Relaxed crystal structures

Sr2YPSe6 (I4/mcm), relaxed in r2SCAN:
{"group": "I4/mcm", "cell": {"a": 8.023, "c": 17.427}, "sites": [["Sr", "8f", 0, 0, 0.1371], ["Y", "4b", 0, 0.5, 0.25], ["P", "4d", 0, 0.5, 0], ["Se", "8e", 0.25, 0.25, 0.25], ["Se", "16l", 0.1478, 0.6478, 0.1022]]}

Sr2YPSe6 (Cmc21), relaxed in r2SCAN:
{"group": "Cmc2_1", "cell": {"a": 11.932, "b": 14.325, "c": 6.993}, "sites": [["Sr", "8b", 0.3059, 0.0963, 0.73], ["Y", "4a", 0, 0.0706, 0.3579], ["P", "4a", 0, 0.3044, 0.6428], ["Se", "8b", 0.153, 0.9535, 0.557], ["Se", "8b", 0.1432, 0.2304, 0.502], ["Se", "4a", 0, 0.2989, 0.9531], ["Se", "4a", 0, 0.4507, 0.5298]]}

Sr2YPSe6 (P-1), relaxed in r2SCAN:
{"group": "P-1", "cell": {"a": 6.913, "b": 8.398, "c": 10.026, "alpha": 89.95, "beta": 89.3, "gamma": 72.83}, "sites": [["Y", "1a", 0, 0, 0], ["Y", "1c", 0, 0.5, 0], ["Sr", "2i", 0.4805, 0.8859, 0.246], ["Sr", "2i", 0.4759, 0.3787, 0.2348], ["P", "2i", 0.938, 0.2604, 0.3862], ["Se", "2i", 0.2799, 0.1807, 0.0375], ["Se", "2i", 0.2726, 0.6842, 0.0669], ["Se", "2i", 0.8687, 0.0533, 0.2728], ["Se", "2i", 0.8679, 0.5038, 0.2748], ["Se", "2i", 0.2631, 0.1884, 0.4358], ["Se", "2i", 0.7095, 0.3156, 0.5437]]}

Sr2YPSe6 (P-1), relaxed in r2SCAN:
{"group": "P-1", "cell": {"a": 7.067, "b": 7.947, "c": 22.626, "alpha": 82.47, "beta": 98.45, "gamma": 90.57}, "sites": [["Y", "1a", 0, 0, 0], ["Y", "1c", 0, 0.5, 0], ["Y", "2i", 0.4923, 0.2438, 0.0093], ["Se", "2i", 0.7049, 0.9646, 0.0783], ["Se", "2i", 0.6986, 0.4799, 0.0753], ["Se", "2i", 0.1919, 0.2224, 0.0787], ["Se", "2i", 0.2201, 0.7292, 0.0635], ["P", "2i", 0.9199, 0.4151, 0.3216], ["P", "2i", 0.0449, 0.6515, 0.2766], ["Se", "2i", 0.892, 0.474, 0.4114], ["Se", "2i", 0.0926, 0.5961, 0.1888], ["Se", "2i", 0.6476, 0.3505, 0.2675], ["Se", "2i", 0.3016, 0.7148, 0.3369], ["Se", "2i", 0.1294, 0.2163, 0.3143], ["Se", "2i", 0.821, 0.848, 0.2699], ["Sr", "2i", 0.9186, 0.2035, 0.1755], ["Sr", "2i", 0.5464, 0.6776, 0.1712], ["Sr", "2i", 0.4765, 0.3351, 0.3982], ["Sr", "2i", 0.0277, 0.9012, 0.4076], ["Se", "2i", 0.6043, -0.0432, 0.4192], ["Se", "2i", 0.7903, 0.8087, 0.5084]]}

Sr2YPSe6 (P-1), relaxed in r2SCAN:
{"group": "P-1", "cell": {"a": 7.488, "b": 8.237, "c": 10.287, "alpha": 67.58, "beta": 89.72, "gamma": 76.66}, "sites": [["Y", "1a", 0, 0, 0], ["Y", "1c", 0, 0.5, 0], ["Sr", "2i", 0.5053, 0.7751, 0.2356], ["Sr", "2i", 0.5315, 0.2772, 0.2353], ["P", "2i", 0.0353, 0.0542, 0.3861], ["Se", "2i", 0.2695, 0.1784, 0.0278], ["Se", "2i", 0.2696, 0.6623, 0.053], ["Se", "2i", 0.9075, 0.9037, 0.2912], ["Se", "2i", 0.9237, 0.3507, 0.3017], ["Se", "2i", 0.3351, 0.9728, 0.4254], ["Se", "2i", 0.3713, 0.4742, 0.449]]}

Sr4Y4(P2Se6)Se8 (P-1), relaxed in r2SCAN:
{"group": "P-1", "cell": {"a": 7.082, "b": 8.124, "c": 14.256, "alpha": 89.92, "beta": 108.49, "gamma": 90.48}, "sites": [["Y", "1a", 0, 0, 0], ["Y", "1c", 0, 0.5, 0], ["Y", "2i", 0.5019, 0.2449, 0.0093], ["Se", "2i", 0.748, 0.9947, 0.1271], ["Se", "2i", 0.739, 0.506, 0.1161], ["Se", "2i", 0.2393, 0.2511, 0.1223], ["Se", "2i", 0.2504, 0.7521, 0.1151], ["P", "2i", 0.0644, 0.629, 0.4979], ["Se", "2i", 0.1212, 0.6505, 0.3561], ["Se", "2i", 0.6773, 0.345, 0.3682], ["Se", "2i", 0.8251, 0.7965, 0.503], ["Sr", "2i", 1.0139, 0.2749, 0.2726], ["Sr", "2i", 0.6527, 0.7126, 0.2804]]}

Sr2YPSe6 (P-1), relaxed in r2SCAN:
{"group": "P-1", "cell": {"a": 8.276, "b": 8.25, "c": 20.523, "alpha": 86.4, "beta": 93.65, "gamma": 120.12}, "sites": [["Y", "1a", 0, 0, 0], ["Y", "1c", 0, 0.5, 0], ["Y", "1d", 0.5, 0, 0], ["Y", "1e", 0.5, 0.5, 0], ["Se", "2i", 0.1751, 0.3242, 0.0786], ["Se", "2i", 0.6761, 0.3248, 0.0825], ["Se", "2i", 0.1749, 0.8274, 0.076], ["Se", "2i", 0.6721, 0.8209, 0.0765], ["Sr", "2i", 0.3396, 0.1428, 0.1796], ["Sr", "2i", 0.8466, 0.1234, 0.1759], ["Se", "2i", 0.5342, 0.5271, 0.2601], ["Se", "2i", 0.1137, 0.5398, 0.2261], ["Se", "2i", 0.5242, 0.9657, 0.2643], ["Se", "2i", 0.0122, -0.0493, 0.2808], ["P", "2i", 0.3753, 0.6589, 0.2863], ["Sr", "2i", 0.8994, 0.5447, 0.3365], ["P", "2i", 0.0268, 0.0289, 0.3844], ["Se", "2i", 0.3081, 0.6476, 0.3929], ["Se", "2i", 0.3404, 0.1882, 0.4042], ["Se", "2i", 0.8538, 0.1573, 0.395], ["Se", "2i", 0.9182, 0.7725, 0.4483], ["Sr", "1f", 0.5, 0, 0.5], ["Sr", "1h", 0.5, 0.5, 0.5]]}

Sr3P2Se8 (P1), relaxed in r2SCAN:
{"group": "P1", "cell": {"a": 6.876, "b": 6.982, "c": 8.554, "alpha": 89.47, "beta": 105.42, "gamma": 90.35}, "sites": [["Sr", "1a", 0.25, 0.72, 0.47], ["Sr", "1a", 0.2793, 0.7361, 0.9718], ["Sr", "1a", 0.7299, 0.2383, 0.0705], ["P", "1a", 0.29, 0.2678, 0.2286], ["P", "1a", 0.7196, 0.7742, 0.8145], ["Se", "1a", 0.1332, 0.2865, 0.9683], ["Se", "1a", 0.8715, 0.7882, 0.0791], ["Se", "1a", 0.0863, 0.2837, 0.3878], ["Se", "1a", 0.9296, 0.8224, 0.6658], ["Se", "1a", 0.4662, -0.001, 0.2728], ["Se", "1a", 0.5166, 0.5021, 0.2831], ["Se", "1a", 0.487, 1.0004, 0.7588], ["Se", "1a", 0.5464, 0.5038, 0.7651]]}

Sr2YPSe6 (P21), relaxed in r2SCAN:
{"group": "P2_1", "cell": {"a": 6.998, "b": 8.157, "c": 42.77, "beta": 87.14}, "sites": [["Sr", "2a", 0.7197, 0.0034, 0.0887], ["Sr", "2a", 0.7311, 0.5, 0.0874], ["Sr", "2a", 0.2664, 0.9743, 0.0133], ["Sr", "2a", 0.8447, 0.2667, 0.2654], ["Sr", "2a", 0.4798, 0.734, 0.2634], ["Sr", "2a", 0.261, 0.5243, 0.3865], ["Sr", "2a", 0.8393, 0.0234, 0.3855], ["Sr", "2a", 0.7115, 0.2489, 0.5007], ["Y", "2a", 0.0396, 0.0043, 0.1749], ["Y", "2a", 0.0445, 0.5006, 0.1737], ["Y", "2a", 0.5289, 0.2492, 0.1767], ["Y", "2a", 0.5398, 0.7513, 0.1709], ["P", "2a", 0.7706, 0.5348, 0.342], ["P", "2a", 0.9178, 0.7434, 0.3158], ["P", "2a", 0.2087, 0.2384, 0.4578], ["P", "2a", 0.3445, 0.0358, 0.4283], ["Se", "2a", 0.9203, 0.2499, 0.0363], ["Se", "2a", 0.5741, 0.2493, 0.0401], ["Se", "2a", 0.772, 0.7618, 0.0316], ["Se", "2a", 0.4631, 0.7471, 0.0593], ["Se", "2a", 0.3814, 0.0096, 0.1367], ["Se", "2a", 0.3863, 0.4923, 0.1364], ["Se", "2a", 0.8751, 0.2511, 0.1366], ["Se", "2a", 0.8909, 0.7529, 0.134], ["Se", "2a", 0.6921, 0.9966, 0.2147], ["Se", "2a", 0.6895, 0.5033, 0.2126], ["Se", "2a", 0.1797, 0.2537, 0.2142], ["Se", "2a", 0.2054, 0.7538, 0.2077], ["Se", "2a", 0.6959, 0.6316, 0.3886], ["Se", "2a", 1.0042, 0.6435, 0.2708], ["Se", "2a", 0.5246, 0.4542, 0.3153], ["Se", "2a", 0.1532, 0.8344, 0.3423], ["Se", "2a", 0.9856, 0.3378, 0.3404], ["Se", "2a", 0.6998, 0.9386, 0.3135], ["Se", "2a", 0.1466, 0.131, 0.5039], ["Se", "2a", 0.4083, 0.1428, 0.3822], ["Se", "2a", 0.9585, 0.3248, 0.4336], ["Se", "2a", 0.5947, 0.9477, 0.4522], ["Se", "2a", 0.4259, 0.4323, 0.4561], ["Se", "2a", 0.1266, 0.8423, 0.4306]]}

Sr2YPSe6 (P21), relaxed in r2SCAN:
{"group": "P2_1", "cell": {"a": 7.442, "b": 7.412, "c": 10.856, "beta": 93.98}, "sites": [["Sr", "2a", 0.2747, 0.735, 0.9585], ["Sr", "2a", 0.0259, 0.6579, 0.3817], ["Y", "2a", 0.4536, 0.2025, 0.4123], ["P", "2a", 0.2257, 0.2773, 0.1248], ["Se", "2a", 0.3979, 0.032, 0.1567], ["Se", "2a", 0.4184, 0.4917, 0.1916], ["Se", "2a", 1.0146, 0.2669, 0.2562], ["Se", "2a", 0.1183, 0.3274, 0.9338], ["Se", "2a", 0.2606, -0.0707, 0.5179], ["Se", "2a", 0.2736, 0.435, 0.5684]]}

Sr2YPSe6 (P1), relaxed in r2SCAN:
{"group": "P1", "cell": {"a": 7.053, "b": 8.179, "c": 42.571, "alpha": 90.01, "beta": 94.4, "gamma": 89.99}, "sites": [["Sr", "1a", 0, 0.985, 0], ["Sr", "1a", 0.4991, 0.2832, 0], ["Sr", "1a", 0.7501, 1.007, 0.1719], ["Sr", "1a", 0.251, 0.5073, 0.8282], ["Sr", "1a", 0.7585, 0.5115, 0.1732], ["Sr", "1a", 0.2425, 0.0127, 0.8269], ["Sr", "1a", 0.0817, 0.0716, 0.2675], ["Sr", "1a", 0.9188, 0.5722, 0.7326], ["Sr", "1a", 0.7227, 0.5492, 0.2739], ["Sr", "1a", 0.2778, 0.0495, 0.7261], ["Sr", "1a", 0.6766, 0.3322, 0.3867], ["Sr", "1a", 0.3238, 0.8322, 0.6134], ["Sr", "1a", 0.253, 0.8316, 0.3851], ["Sr", "1a", 0.7474, 0.3317, 0.615], ["Sr", "1a", 0.2141, 0.056, 0.5007], ["Sr", "1a", 0.7864, 0.556, 0.4994], ["Y", "1a", 0.3691, 1.0059, 0.0869], ["Y", "1a", 0.6304, 0.5104, 0.9137], ["Y", "1a", 0.3705, 0.5102, 0.0863], ["Y", "1a", 0.632, 1.0076, 0.9132], ["Y", "1a", 0.8744, 0.2615, 0.0863], ["Y", "1a", 0.1243, 0.7587, 0.9142], ["Y", "1a", 0.8765, 0.7572, 0.0849], ["Y", "1a", 0.127, 0.2626, 0.9146], ["P", "1a", 0.1471, 0.3414, 0.3432], ["P", "1a", 0.8533, 0.8416, 0.6569], ["P", "1a", 0.2515, 0.548, 0.3132], ["P", "1a", 0.7489, 0.0482, 0.6869], ["P", "1a", 0.6767, 0.0437, 0.458], ["P", "1a", 0.3237, 0.5437, 0.5421], ["P", "1a", 0.7904, 0.843, 0.4281], ["P", "1a", 0.21, 0.343, 0.572], ["Se", "1a", 0.6856, 1.0149, 0.0468], ["Se", "1a", 0.3162, 0.5133, 0.9512], ["Se", "1a", 0.6855, 0.5086, 0.0489], ["Se", "1a", 0.3153, 1.013, 0.9534], ["Se", "1a", 0.1903, 0.2539, 0.0474], ["Se", "1a", 0.8071, 0.7589, 0.951], ["Se", "1a", 0.1958, 0.758, 0.0485], ["Se", "1a", 0.8093, 0.2549, 0.9531], ["Se", "1a", 0.0539, 1.0071, 0.1233], ["Se", "1a", 0.9445, 0.5079, 0.8766], ["Se", "1a", 0.0564, 0.5114, 0.1236], ["Se", "1a", 0.9472, 1.0131, 0.8766], ["Se", "1a", 0.5577, 0.2595, 0.1258], ["Se", "1a", 0.4411, 0.761, 0.8743], ["Se", "1a", 0.5622, 0.7577, 0.1244], ["Se", "1a", 0.441, 0.2578, 0.8755], ["Se", "1a", 0.7428, 0.2502, 0.229], ["Se", "1a", 0.2578, 0.7508, 0.7711], ["Se", "1a", 0.035, 0.2497, 0.2033], ["Se", "1a", 0.9658, 0.7501, 0.7969], ["Se", "1a", 0.5736, 0.7681, 0.2198], ["Se", "1a", 0.4269, 0.2691, 0.7801], ["Se", "1a", 0.9169, 0.7648, 0.2242], ["Se", "1a", 0.0837, 0.2656, 0.7759], ["Se", "1a", 0.122, 0.4435, 0.39], ["Se", "1a", 0.8784, 0.9436, 0.6101], ["Se", "1a", 0.265, 0.4456, 0.2664], ["Se", "1a", 0.7354, 0.9459, 0.7337], ["Se", "1a", 0.8715, 0.2564, 0.3211], ["Se", "1a", 0.1289, 0.7565, 0.679], ["Se", "1a", 0.5185, 0.6348, 0.3379], ["Se", "1a", 0.4819, 0.135, 0.6622], ["Se", "1a", 0.3594, 0.1474, 0.3396], ["Se", "1a", 0.6411, 0.6476, 0.6605], ["Se", "1a", 0.0394, 0.7433, 0.3169], ["Se", "1a", 0.9609, 0.2435, 0.6832], ["Se", "1a", 0.648, 0.936, 0.5042], ["Se", "1a", 0.3525, 0.4359, 0.4959], ["Se", "1a", 0.8189, 0.9526, 0.3821], ["Se", "1a", 0.1815, 0.4527, 0.618], ["Se", "1a", 0.4103, 0.1306, 0.4335], ["Se", "1a", 0.5901, 0.6306, 0.5666], ["Se", "1a", 0.0565, 0.7553, 0.4524], ["Se", "1a", 0.9439, 0.2554, 0.5478], ["Se", "1a", 0.8908, 0.2377, 0.4564], ["Se", "1a", 0.1096, 0.7378, 0.5437], ["Se", "1a", 0.5751, 0.6498, 0.4296], ["Se", "1a", 0.4253, 0.1498, 0.5705]]}

SrSe2 (I4/mcm), relaxed in r2SCAN:
{"group": "I4/mcm", "cell": {"a": 6.459, "c": 8.009}, "sites": [["Sr", "4a", 0, 0, 0.25], ["Se", "8h", 0.1315, 0.6315, 0]]}

Sr2YPSe6 (P-1), relaxed in r2SCAN:
{"group": "P-1", "cell": {"a": 7.015, "b": 7.614, "c": 13.719, "alpha": 61.56, "beta": 93.67, "gamma": 108.65}, "sites": [["Y", "2i", 0.8057, 0.1313, -0.0067], ["Sr", "2i", 0.6012, 0.4285, 0.17], ["Sr", "2i", 0.8548, 0.8016, 0.3872], ["P", "2i", 0.6061, 0.1537, 0.4925], ["Se", "2i", 0.9191, 0.8183, 0.1689], ["Se", "2i", 0.4599, 0.1908, 0.0399], ["Se", "2i", 0.0085, 0.4063, 0.099], ["Se", "2i", 0.8889, 0.2311, 0.3974], ["Se", "2i", 0.354, 0.8981, 0.3382], ["Se", "2i", 0.4576, 0.3915, 0.3988]]}

Sr2YPSe6 (P-1), relaxed in r2SCAN:
{"group": "P-1", "cell": {"a": 8.27, "b": 8.319, "c": 17.852, "alpha": 101.59, "beta": 98.37, "gamma": 91.21}, "sites": [["Sr", "2i", 0.0877, 0.0598, 0.3681], ["Sr", "2i", 0.229, 0.0149, 0.9252], ["Sr", "2i", 0.2796, 0.5451, 0.1337], ["Sr", "2i", 0.4102, 0.9283, 0.615], ["Y", "2i", 0.0905, 0.6028, 0.4167], ["Y", "2i", 0.3928, 0.3933, 0.5721], ["P", "2i", 0.2401, 0.0375, 0.1398], ["P", "2i", 0.2506, 0.3176, 0.7863], ["Se", "2i", 0.0057, 0.4066, 0.7516], ["Se", "2i", 0.074, 0.2351, 0.1727], ["Se", "2i", 0.1204, 0.8262, 0.0477], ["Se", "2i", 0.143, 0.1604, 0.5603], ["Se", "2i", 0.1513, 0.6429, 0.5832], ["Se", "2i", 0.2251, 0.0435, 0.7558], ["Se", "2i", 0.3201, 0.9227, 0.2388], ["Se", "2i", 0.3442, 0.3621, 0.4062], ["Se", "2i", 0.3431, 0.3795, 0.9115], ["Se", "2i", 0.3535, 0.8302, 0.4292], ["Se", "2i", 0.4294, 0.1642, 0.0915], ["Se", "2i", 0.4311, 0.4493, 0.7366]]}
